Relaxed structures from a DFT study of Sn on Ga's site at the Ga core of the Lomer edge dislocation in GaP (F-43m)

They can include metastable forms and reference structures, such as a clean host or a free molecule. Learned potentials proposed many of the starting structures, and made any amorphous part.

The defect in the dipole's cell (Ga279P280Sn, net moment 1 μB), relaxed in r2SCAN:
560
Lattice="19.1433 -19.3605 -1.9294 19.1434 19.3605 1.9258 0 0 15.4207" pbc="T T T"
Ga 19.16 -17.303 -0.002
P 17.358 -15.867 -0.001
P 21.172 -15.919 -0.001
Ga 19.648 -11.769 0
Ga 23.48 -11.799 0.003
Ga 15.903 -11.666 -0.001
Ga 12.143 -11.502 -0.001
P 21.584 -10.385 0.001
P 25.475 -10.444 0.006
P 14.074 -10.256 -0.001
P 17.815 -10.333 0
P 10.206 -10.249 -0.001
Ga 8.295 -6.406 -0.002
Ga 12.12 -6.409 -0.001
Ga 15.875 -6.309 -0.001
Ga 19.601 -6.227 -0.001
Ga 23.454 -6.21 -0.001
Ga 27.382 -6.132 -0.002
Ga 31.323 -6.133 -0.003
P 10.209 -5.153 -0.002
P 6.462 -5.013 -0.002
P 13.959 -5.023 -0.001
P 17.669 -4.849 0.001
P 21.476 -4.83 -0.001
P 25.361 -4.774 -0.002
P 33.345 -4.775 -0.003
P 29.353 -4.661 -0.002
Ga 8.999 -1.157 -0.011
Ga 11.43 -1.192 0.005
Ga 5.31 -0.786 0.002
Ga 15.167 -0.84 0.022
Ga 1.456 -0.716 0.002
Ga 18.978 -0.725 0.001
Ga 22.849 -0.675 0
Ga 35.863 -0.672 -0.003
Ga 26.79 -0.578 -0.002
Ga 31.917 -0.577 -0.002
P 13.089 0.433 0.082
P 18.781 -18.648 1.926
Ga 21.39 -14.552 1.926
Ga 17.579 -14.506 1.926
P 23.4 -13.202 1.926
P 19.538 -13.138 1.926
P 15.833 -12.992 1.926
Ga 10.206 -8.958 1.927
Ga 14.066 -8.963 1.927
Ga 17.822 -8.995 1.927
Ga 21.597 -8.998 1.928
Ga 25.478 -9.02 1.931
P 8.273 -7.697 1.926
P 12.14 -7.699 1.927
P 15.946 -7.623 1.927
P 19.691 -7.592 1.928
P 23.528 -7.61 1.929
P 27.419 -7.569 1.926
Ga 10.203 -3.876 1.926
Ga 6.581 -3.701 1.923
Ga 13.844 -3.717 1.928
Ga 17.49 -3.504 1.937
Ga 21.297 -3.456 1.927
Ga 25.232 -3.377 1.926
Ga 33.477 -3.377 1.925
Ga 29.354 -3.228 1.925
P 8.456 -2.41 1.916
P 11.966 -2.433 1.933
P 15.529 -2.157 1.95
P 4.911 -2.125 1.928
P 19.3 -2.072 1.929
P 23.156 -2.037 1.927
P 35.552 -2.035 1.925
P 27.159 -1.93 1.926
P 31.549 -1.93 1.925
Ga 7.84 1.829 1.922
Ga 12.576 1.828 1.944
Ga 3.871 2.011 1.927
Ga 16.547 2.007 1.926
Ga 20.401 2.056 1.925
Ga 24.181 2.118 1.926
Ga 34.522 2.119 1.924
Ga 27.702 2.575 1.925
Ga 31.001 2.575 1.925
P 10.198 2.98 1.915
P 5.974 3.331 1.927
P 14.44 3.328 1.926
P 18.386 3.44 1.927
P 22.2 3.493 1.926
P 25.76 3.773 1.925
P 32.942 3.773 1.925
P 29.351 4.122 1.925
Ga 8.244 7.435 1.938
Ga 12.142 7.397 1.917
Ga 16.073 7.562 1.931
Ga 19.908 7.592 1.927
Ga 23.653 7.695 1.926
Ga 27.413 7.858 1.926
P 10.204 8.874 1.926
P 14.062 8.894 1.924
P 17.971 8.977 1.929
P 21.742 9.029 1.926
P 25.482 9.105 1.926
Ga 16.107 13.148 1.927
Ga 19.966 13.141 1.926
Ga 23.689 13.06 1.925
P 18.086 14.531 1.926
P 21.899 14.523 1.926
Ga 10.204 4.444 3.849
Ga 19.164 -17.302 3.854
P 17.361 -15.867 3.853
P 21.178 -15.919 3.853
Ga 19.653 -11.771 3.853
Ga 23.49 -11.806 3.853
Ga 15.905 -11.667 3.854
Ga 12.144 -11.503 3.854
P 25.49 -10.459 3.853
P 21.592 -10.391 3.852
P 14.075 -10.257 3.854
P 17.818 -10.336 3.853
P 10.206 -10.25 3.854
Ga 8.293 -6.408 3.855
Ga 12.117 -6.409 3.854
Ga 15.872 -6.31 3.855
Ga 19.601 -6.228 3.857
Ga 23.45 -6.205 3.854
Ga 27.383 -6.131 3.853
Ga 31.323 -6.132 3.853
P 10.204 -5.154 3.854
P 6.462 -5.013 3.852
P 13.956 -5.024 3.856
P 17.669 -4.853 3.862
P 21.472 -4.828 3.855
P 25.36 -4.774 3.853
P 33.345 -4.775 3.853
P 29.353 -4.661 3.853
Ga 8.996 -1.182 3.852
Ga 11.418 -1.186 3.856
Ga 5.318 -0.788 3.855
Ga 15.102 -0.795 3.857
Ga 1.463 -0.715 3.855
Ga 18.956 -0.718 3.853
Ga 22.839 -0.672 3.853
Ga 35.866 -0.671 3.852
Ga 26.787 -0.577 3.853
Ga 31.918 -0.577 3.853
P 7.419 0.517 3.854
P 12.997 0.511 3.865
P 3.511 0.666 3.856
P 16.904 0.664 3.855
P 20.778 0.711 3.854
P 24.662 0.785 3.854
P 34.042 0.785 3.852
P 28.231 1.295 3.853
P 30.471 1.294 3.853
Ga 6.145 4.714 3.854
Ga 14.268 4.714 3.854
Ga 18.168 4.808 3.854
Ga 21.979 4.854 3.854
Ga 25.661 5.095 3.853
Ga 33.04 5.095 3.853
Ga 29.35 5.369 3.852
P 8.242 5.968 3.853
P 12.167 5.961 3.852
P 16.157 6.158 3.854
P 20.02 6.223 3.854
P 23.724 6.369 3.853
P 27.418 6.575 3.853
P 31.282 6.575 3.852
Ga 10.209 10.319 3.854
Ga 14.072 10.327 3.853
Ga 17.963 10.365 3.856
Ga 21.738 10.37 3.853
Ga 25.491 10.399 3.853
P 16.026 11.742 3.854
P 23.613 11.743 3.852
P 12.141 11.791 3.855
P 19.87 11.773 3.855
Ga 18.268 15.906 3.855
Ga 22.089 15.88 3.854
P 20.266 17.294 3.855
P 18.781 -18.648 5.781
Ga 21.39 -14.552 5.781
Ga 17.578 -14.507 5.781
P 23.4 -13.201 5.78
P 19.538 -13.138 5.78
P 15.833 -12.992 5.781
Ga 10.205 -8.959 5.782
Ga 14.064 -8.964 5.781
Ga 17.822 -8.996 5.78
Ga 21.599 -9.001 5.778
Ga 25.479 -9.02 5.775
P 8.271 -7.699 5.782
P 12.138 -7.699 5.781
P 15.946 -7.626 5.781
P 19.694 -7.598 5.78
P 23.528 -7.611 5.777
P 27.419 -7.569 5.78
Ga 10.205 -3.875 5.782
Ga 6.577 -3.708 5.782
Ga 13.838 -3.715 5.782
Ga 17.473 -3.487 5.781
Ga 21.291 -3.454 5.781
Ga 25.229 -3.376 5.78
Ga 33.477 -3.376 5.78
Ga 29.353 -3.228 5.78
P 8.451 -2.42 5.782
P 11.964 -2.426 5.782
P 4.915 -2.125 5.783
P 15.503 -2.133 5.781
P 19.291 -2.067 5.781
P 23.15 -2.035 5.781
P 35.554 -2.034 5.78
P 27.156 -1.93 5.781
P 31.549 -1.93 5.78
Ga 7.852 1.832 5.782
Ga 12.557 1.834 5.782
Ga 3.879 2.013 5.783
Ga 16.535 2.013 5.781
Ga 20.395 2.058 5.781
Ga 24.178 2.119 5.781
Ga 34.524 2.119 5.779
Ga 27.701 2.575 5.78
Ga 31 2.575 5.78
P 10.204 2.982 5.782
P 5.983 3.331 5.782
P 14.43 3.329 5.782
P 18.38 3.44 5.782
P 22.197 3.493 5.781
P 25.759 3.773 5.78
P 32.942 3.773 5.78
P 29.351 4.122 5.78
Ga 8.266 7.409 5.782
Ga 12.146 7.407 5.782
Ga 16.069 7.553 5.782
Ga 19.906 7.592 5.781
Ga 23.652 7.694 5.78
Ga 27.412 7.858 5.78
P 10.207 8.874 5.782
P 14.066 8.896 5.782
P 17.967 8.972 5.782
P 21.741 9.029 5.781
P 25.481 9.105 5.78
Ga 16.106 13.147 5.782
Ga 19.966 13.142 5.782
Ga 23.689 13.059 5.779
P 18.086 14.531 5.782
P 21.899 14.523 5.781
Ga 19.16 -17.303 7.709
P 17.358 -15.867 7.708
P 21.172 -15.919 7.708
Ga 19.648 -11.769 7.707
Ga 23.481 -11.801 7.704
Ga 15.903 -11.667 7.708
Ga 12.143 -11.503 7.709
P 21.585 -10.386 7.706
P 25.475 -10.444 7.7
P 14.073 -10.257 7.709
P 17.814 -10.334 7.708
P 10.206 -10.249 7.709
Ga 8.293 -6.409 7.71
Ga 12.117 -6.409 7.709
Ga 15.873 -6.311 7.708
Ga 19.602 -6.23 7.704
Ga 23.453 -6.21 7.706
Ga 27.382 -6.132 7.707
Ga 31.323 -6.133 7.708
P 10.204 -5.155 7.709
P 6.461 -5.013 7.713
P 13.957 -5.024 7.707
P 17.669 -4.854 7.7
P 21.474 -4.831 7.706
P 25.36 -4.775 7.707
P 33.345 -4.775 7.707
P 29.353 -4.661 7.707
Ga 8.996 -1.182 7.711
Ga 11.418 -1.186 7.709
Ga 5.319 -0.788 7.71
Ga 15.103 -0.795 7.705
Ga 1.463 -0.715 7.71
Ga 18.956 -0.718 7.709
Ga 22.839 -0.672 7.708
Ga 35.867 -0.671 7.707
Ga 26.786 -0.577 7.708
Ga 31.918 -0.577 7.708
P 7.419 0.517 7.711
P 12.998 0.511 7.699
P 3.512 0.666 7.71
P 16.904 0.664 7.707
P 20.778 0.711 7.708
P 24.662 0.785 7.708
P 34.042 0.785 7.707
P 28.231 1.295 7.708
P 30.471 1.294 7.708
Ga 10.204 4.444 7.715
Ga 6.144 4.715 7.71
Ga 14.268 4.713 7.709
Ga 18.168 4.808 7.709
Ga 21.979 4.854 7.709
Ga 25.661 5.095 7.708
Ga 33.04 5.095 7.707
Ga 29.35 5.369 7.708
P 8.242 5.968 7.712
P 12.167 5.961 7.712
P 16.157 6.158 7.71
P 20.02 6.223 7.709
P 23.724 6.369 7.708
P 27.418 6.575 7.708
P 31.282 6.575 7.707
Ga 10.209 10.319 7.71
Ga 14.072 10.327 7.711
Ga 17.963 10.364 7.707
Ga 21.738 10.37 7.708
Ga 25.49 10.398 7.708
P 16.026 11.742 7.71
P 23.614 11.744 7.708
P 12.141 11.791 7.709
P 19.869 11.773 7.708
Ga 18.269 15.906 7.709
Ga 22.091 15.88 7.709
P 20.268 17.295 7.709
P 18.773 -18.65 9.635
Ga 21.374 -14.551 9.635
Ga 17.571 -14.506 9.636
P 23.378 -13.191 9.631
P 19.527 -13.135 9.635
P 15.828 -12.991 9.636
Ga 10.206 -8.958 9.637
Ga 14.066 -8.964 9.636
Ga 17.822 -8.995 9.636
Ga 21.596 -8.999 9.635
Ga 25.479 -9.022 9.633
P 8.273 -7.697 9.638
P 12.14 -7.699 9.637
P 15.946 -7.624 9.636
P 19.691 -7.593 9.635
P 23.528 -7.612 9.634
P 27.417 -7.568 9.635
Ga 10.203 -3.876 9.637
Ga 6.581 -3.702 9.641
Ga 13.844 -3.718 9.635
Ga 17.491 -3.504 9.625
Ga 21.298 -3.457 9.634
Ga 25.232 -3.377 9.634
Ga 33.476 -3.377 9.635
Ga 29.354 -3.229 9.635
P 8.456 -2.41 9.647
P 11.967 -2.433 9.631
P 15.53 -2.158 9.613
P 4.911 -2.126 9.637
P 19.301 -2.073 9.633
P 23.156 -2.037 9.634
P 35.552 -2.035 9.634
P 27.158 -1.93 9.635
P 31.548 -1.93 9.635
Ga 7.841 1.83 9.643
Ga 12.577 1.827 9.62
Ga 3.871 2.011 9.639
Ga 16.547 2.007 9.636
Ga 20.401 2.056 9.637
Ga 24.181 2.118 9.636
Ga 34.522 2.119 9.634
Ga 27.702 2.575 9.636
Ga 31.001 2.575 9.635
P 10.197 2.98 9.649
P 5.974 3.331 9.637
P 14.44 3.328 9.638
P 18.386 3.44 9.636
P 22.2 3.493 9.636
P 25.76 3.773 9.635
P 32.942 3.773 9.635
P 29.351 4.122 9.635
Ga 8.244 7.434 9.626
Ga 12.142 7.397 9.646
Ga 16.073 7.562 9.633
Ga 19.908 7.593 9.635
Ga 23.653 7.695 9.635
Ga 27.412 7.858 9.635
P 10.204 8.874 9.638
P 14.062 8.894 9.639
P 17.971 8.976 9.634
P 21.742 9.03 9.635
P 25.482 9.105 9.636
Ga 16.107 13.147 9.637
Ga 19.965 13.14 9.636
Ga 23.689 13.059 9.637
P 18.086 14.531 9.636
P 21.898 14.522 9.636
Ga 15.168 -0.841 11.54
P 13.089 0.432 11.482
P 8.195 6.005 11.547
Ga 19.138 -17.303 11.564
P 17.343 -15.865 11.564
P 21.131 -15.913 11.564
Ga 19.648 -11.77 11.564
Ga 23.48 -11.802 11.563
Ga 15.903 -11.667 11.564
Ga 12.143 -11.502 11.565
P 21.584 -10.386 11.563
P 25.478 -10.45 11.563
P 14.074 -10.256 11.564
P 17.815 -10.333 11.564
P 10.206 -10.249 11.565
Ga 8.295 -6.407 11.566
Ga 12.12 -6.409 11.564
Ga 15.875 -6.309 11.564
Ga 19.601 -6.227 11.563
Ga 23.453 -6.21 11.563
Ga 27.382 -6.132 11.563
Ga 31.323 -6.133 11.563
P 10.209 -5.154 11.566
P 6.462 -5.013 11.567
P 13.959 -5.023 11.564
P 17.669 -4.849 11.561
P 21.476 -4.831 11.563
P 25.36 -4.775 11.563
P 33.345 -4.775 11.563
P 29.353 -4.661 11.563
Ga 8.999 -1.157 11.575
Ga 11.43 -1.193 11.558
Ga 5.31 -0.786 11.562
Ga 1.456 -0.716 11.564
Ga 18.979 -0.725 11.561
Ga 22.849 -0.675 11.562
Ga 35.863 -0.672 11.562
Ga 26.79 -0.578 11.563
Ga 31.917 -0.577 11.562
P 7.394 0.522 11.573
P 3.497 0.664 11.565
P 16.939 0.652 11.557
P 20.796 0.708 11.562
P 24.67 0.784 11.563
P 34.038 0.784 11.561
P 28.233 1.294 11.563
P 30.472 1.295 11.562
Ga 10.112 4.482 11.552
Ga 6.111 4.722 11.56
Ga 14.287 4.724 11.555
Ga 18.177 4.807 11.564
Ga 21.984 4.854 11.564
Ga 25.662 5.095 11.563
Ga 33.037 5.095 11.562
Ga 29.35 5.369 11.563
P 12.15 5.941 11.577
P 16.168 6.169 11.558
P 20.025 6.225 11.563
P 23.727 6.37 11.563
P 27.419 6.576 11.563
P 31.28 6.576 11.562
Ga 10.205 10.319 11.565
Ga 14.073 10.328 11.565
Ga 17.962 10.363 11.564
Ga 21.738 10.369 11.564
Ga 25.491 10.399 11.564
P 16.026 11.743 11.565
P 23.613 11.743 11.564
P 12.14 11.79 11.565
P 19.869 11.772 11.564
Ga 18.268 15.906 11.564
Ga 22.089 15.879 11.563
P 20.266 17.294 11.563
P 18.773 -18.65 13.493
Ga 21.374 -14.551 13.492
Ga 17.571 -14.506 13.492
P 23.378 -13.191 13.496
P 19.527 -13.134 13.493
P 15.829 -12.99 13.493
Ga 10.207 -8.958 13.492
Ga 14.066 -8.963 13.492
Ga 17.822 -8.995 13.492
Ga 21.597 -8.999 13.492
Ga 25.479 -9.022 13.493
P 8.273 -7.698 13.493
P 12.141 -7.699 13.492
P 15.947 -7.623 13.492
P 19.692 -7.593 13.492
P 23.528 -7.611 13.491
P 27.417 -7.568 13.491
Ga 10.213 -3.873 13.492
Ga 6.581 -3.7 13.492
Ga 13.846 -3.716 13.492
Ga 17.488 -3.498 13.491
Ga 21.3 -3.458 13.491
Ga 25.232 -3.377 13.491
Ga 33.477 -3.377 13.49
Ga 29.354 -3.229 13.491
P 8.461 -2.414 13.492
P 11.974 -2.423 13.492
P 15.526 -2.15 13.492
P 4.912 -2.123 13.493
P 19.304 -2.074 13.492
P 23.158 -2.037 13.491
P 35.552 -2.035 13.49
P 27.16 -1.931 13.491
P 31.548 -1.93 13.49
Ga 7.707 1.886 13.492
Sn 12.525 1.891 13.492
Ga 3.815 2.017 13.493
Ga 16.629 1.992 13.491
Ga 20.433 2.054 13.492
Ga 24.194 2.117 13.491
Ga 34.514 2.118 13.49
Ga 27.706 2.575 13.491
Ga 30.999 2.575 13.491
P 9.851 3.106 13.492
P 5.864 3.355 13.493
P 14.621 3.377 13.492
P 18.437 3.443 13.492
P 22.222 3.495 13.492
P 25.768 3.775 13.491
P 32.937 3.774 13.49
P 29.352 4.123 13.491
Ga 8.249 7.426 13.492
Ga 12.14 7.402 13.492
Ga 16.069 7.557 13.492
Ga 19.907 7.591 13.492
Ga 23.652 7.694 13.491
Ga 27.412 7.858 13.491
P 10.202 8.874 13.492
P 14.062 8.895 13.492
P 17.969 8.973 13.492
P 21.741 9.029 13.491
P 25.482 9.105 13.491
Ga 16.107 13.148 13.492
Ga 19.966 13.141 13.492
Ga 23.689 13.06 13.492
P 18.086 14.531 13.492
P 21.899 14.523 13.492
P 7.394 0.522 15.412
P 3.497 0.664 15.422
P 16.939 0.652 15.426
P 20.796 0.708 15.421
P 24.67 0.784 15.42
P 34.038 0.784 15.418
P 28.233 1.294 15.418
P 30.472 1.294 15.418
Ga 10.113 4.483 15.433
Ga 6.111 4.722 15.425
Ga 14.287 4.724 15.429
Ga 18.176 4.807 15.42
Ga 21.984 4.854 15.419
Ga 25.662 5.095 15.419
Ga 33.037 5.096 15.418
Ga 29.35 5.369 15.418
P 12.15 5.941 15.408
P 8.195 6.005 15.438
P 16.168 6.17 15.426
P 20.025 6.225 15.421
P 23.727 6.37 15.419
P 27.419 6.576 15.419
P 31.281 6.576 15.418
Ga 10.206 10.32 15.42
Ga 14.073 10.328 15.419
Ga 17.962 10.363 15.42
Ga 21.737 10.369 15.419
Ga 25.491 10.398 15.419
P 16.026 11.743 15.42
P 23.613 11.742 15.419
P 12.14 11.79 15.42
P 19.869 11.772 15.419
Ga 18.268 15.907 15.419
Ga 22.09 15.881 15.419
P 20.266 17.294 15.419
